Relaxed structures: BaSrMgAs2

Films of BaSrMgAs2 with (100) faces were cut to different thicknesses. Each has the bulk's composition, and bare surfaces. Indices refer to the conventional cell of the ordered crystal (Cmc21). The in-plane lattice was held at the bulk's, and all atoms relaxed.

The (100) surface of BaSrMgAs2 (Cmc21), 4.5 Å film, relaxed in HSE06:
20
Lattice="7.6845 0 0 0 17.5188 0 0 0 15.2519" pbc="T T F"
Sr 1.048 7.161 4.404
Sr 4.89 10.358 4.404
As 3.701 7.788 5.447
As 7.543 9.73 5.447
As 7.193 5.316 6.137
As 3.351 12.203 6.137
Ba 4.082 4.693 6.34
Mg 6.14 7.678 6.283
Mg 2.298 9.841 6.283
Ba 0.239 12.826 6.34
Ba 0.239 4.066 8.911
Ba 4.082 13.452 8.911
Mg 2.298 1.081 8.969
Mg 6.14 16.437 8.969
As 3.351 3.444 9.115
As 7.193 14.075 9.115
As 7.543 0.971 9.805
As 3.701 16.548 9.805
Sr 4.89 1.599 10.848
Sr 1.048 15.92 10.848

The (100) surface of BaSrMgAs2 (Cmc21), 4.5 Å film, relaxed in PBEsol:
20
Lattice="7.5786 0 0 0 17.3473 0 0 0 15.2519" pbc="T T F"
Sr 1.019 7.118 4.453
Sr 4.809 10.23 4.453
As 3.64 7.693 5.537
As 7.429 9.654 5.537
As 7.115 5.24 6.163
As 3.326 12.108 6.163
Ba 4.019 4.619 6.316
Ba 0.23 12.728 6.316
Mg 6.064 7.594 6.391
Mg 2.275 9.753 6.391
Mg 2.275 1.08 8.861
Ba 0.23 4.055 8.936
Ba 4.019 13.293 8.936
Mg 6.064 16.268 8.861
As 3.326 3.434 9.089
As 7.115 13.913 9.089
As 7.429 0.98 9.714
As 3.64 16.367 9.714
Sr 4.809 1.556 10.799
Sr 1.019 15.791 10.799

The (100) surface of BaSrMgAs2 (Cmc21), 4.5 Å film, relaxed in r2SCAN:
20
Lattice="7.667 0 0 0 17.5614 0 0 0 15.2519" pbc="T T F"
Sr 1.049 7.184 4.398
Sr 4.883 10.377 4.398
As 3.693 7.813 5.468
As 7.526 9.748 5.468
As 7.185 5.337 6.142
As 3.352 12.224 6.142
Ba 4.057 4.696 6.327
Mg 6.128 7.693 6.291
Mg 2.294 9.868 6.291
Ba 0.224 12.866 6.327
Ba 0.224 4.085 8.925
Ba 4.057 13.476 8.925
Mg 2.294 1.087 8.961
Mg 6.128 16.474 8.961
As 3.352 3.444 9.11
As 7.185 14.118 9.11
As 7.526 0.967 9.784
As 3.693 16.594 9.784
Sr 4.883 1.596 10.854
Sr 1.049 15.965 10.854

The (100) surface of BaSrMgAs2 (Cmc21), 6.8 Å film, relaxed in HSE06:
30
Lattice="7.6845 0 0 0 17.5188 0 0 0 17.5037" pbc="T T F"
As 6.852 6.341 6.315
As 3.01 11.178 6.315
Mg 2.345 1.056 6.388
Mg 6.187 16.463 6.388
As 7.476 1.151 6.543
Ba 4.078 4.923 6.55
Ba 0.235 12.596 6.55
As 3.634 16.367 6.543
Sr 1.355 8.372 6.651
Sr 5.197 9.146 6.651
Sr 5.168 0.687 8.752
As 3.192 2.861 8.752
Ba 0.128 3.555 8.752
Mg 6.405 7.006 8.752
As 3.543 7.488 8.752
As 7.385 10.031 8.752
Mg 2.563 10.512 8.752
Ba 3.97 13.963 8.752
As 7.034 14.658 8.752
Sr 1.326 16.831 8.752
Sr 1.355 8.372 10.853
Sr 5.197 9.146 10.853
As 7.476 1.151 10.96
Ba 4.078 4.923 10.954
Ba 0.235 12.596 10.954
As 3.634 16.367 10.96
Mg 2.345 1.056 11.116
Mg 6.187 16.463 11.116
As 6.852 6.341 11.189
As 3.01 11.178 11.189

The (100) surface of BaSrMgAs2 (Cmc21), 6.8 Å film, relaxed in PBEsol:
30
Lattice="7.5786 0 0 0 17.3473 0 0 0 17.5037" pbc="T T F"
As 6.777 6.257 6.324
As 2.988 11.091 6.324
Mg 2.319 1.092 6.41
Mg 6.108 16.255 6.41
As 7.336 1.163 6.574
Ba 4.004 4.879 6.574
Sr 1.361 8.295 6.643
Sr 5.15 9.052 6.643
Ba 0.215 12.468 6.574
As 3.546 16.184 6.574
Sr 5.094 0.667 8.752
As 3.134 2.831 8.752
Ba 0.095 3.54 8.752
Mg 6.358 6.956 8.752
As 3.507 7.427 8.752
As 7.296 9.92 8.752
Mg 2.569 10.391 8.752
Ba 3.885 13.807 8.752
As 6.923 14.516 8.752
Sr 1.304 16.681 8.752
As 7.336 1.163 10.929
Ba 4.004 4.879 10.93
Sr 1.361 8.295 10.861
Sr 5.15 9.052 10.861
Ba 0.215 12.468 10.93
As 3.546 16.184 10.929
Mg 2.319 1.092 11.094
Mg 6.108 16.255 11.094
As 6.777 6.257 11.179
As 2.988 11.091 11.179

The (100) surface of BaSrMgAs2 (Cmc21), 6.8 Å film, relaxed in r2SCAN:
30
Lattice="7.667 0 0 0 17.5614 0 0 0 17.5037" pbc="T T F"
As 6.853 6.344 6.33
As 3.02 11.218 6.33
Mg 2.33 1.062 6.38
Mg 6.163 16.499 6.38
Ba 4.059 4.927 6.534
Ba 0.225 12.634 6.534
As 7.45 1.143 6.552
Sr 1.367 8.389 6.647
Sr 5.201 9.172 6.647
As 3.616 16.418 6.552
Sr 5.153 0.694 8.752
As 3.181 2.869 8.752
Ba 0.113 3.573 8.752
Mg 6.39 7.027 8.752
As 3.549 7.519 8.752
As 7.383 10.042 8.752
Mg 2.556 10.534 8.752
Ba 3.946 13.988 8.752
As 7.015 14.693 8.752
Sr 1.32 16.867 8.752
Sr 1.367 8.389 10.857
Sr 5.201 9.172 10.857
As 7.45 1.143 10.952
Ba 4.059 4.927 10.97
Ba 0.225 12.634 10.97
As 3.616 16.418 10.952
Mg 2.33 1.062 11.124
Mg 6.163 16.499 11.124
As 6.853 6.344 11.174
As 3.02 11.218 11.174
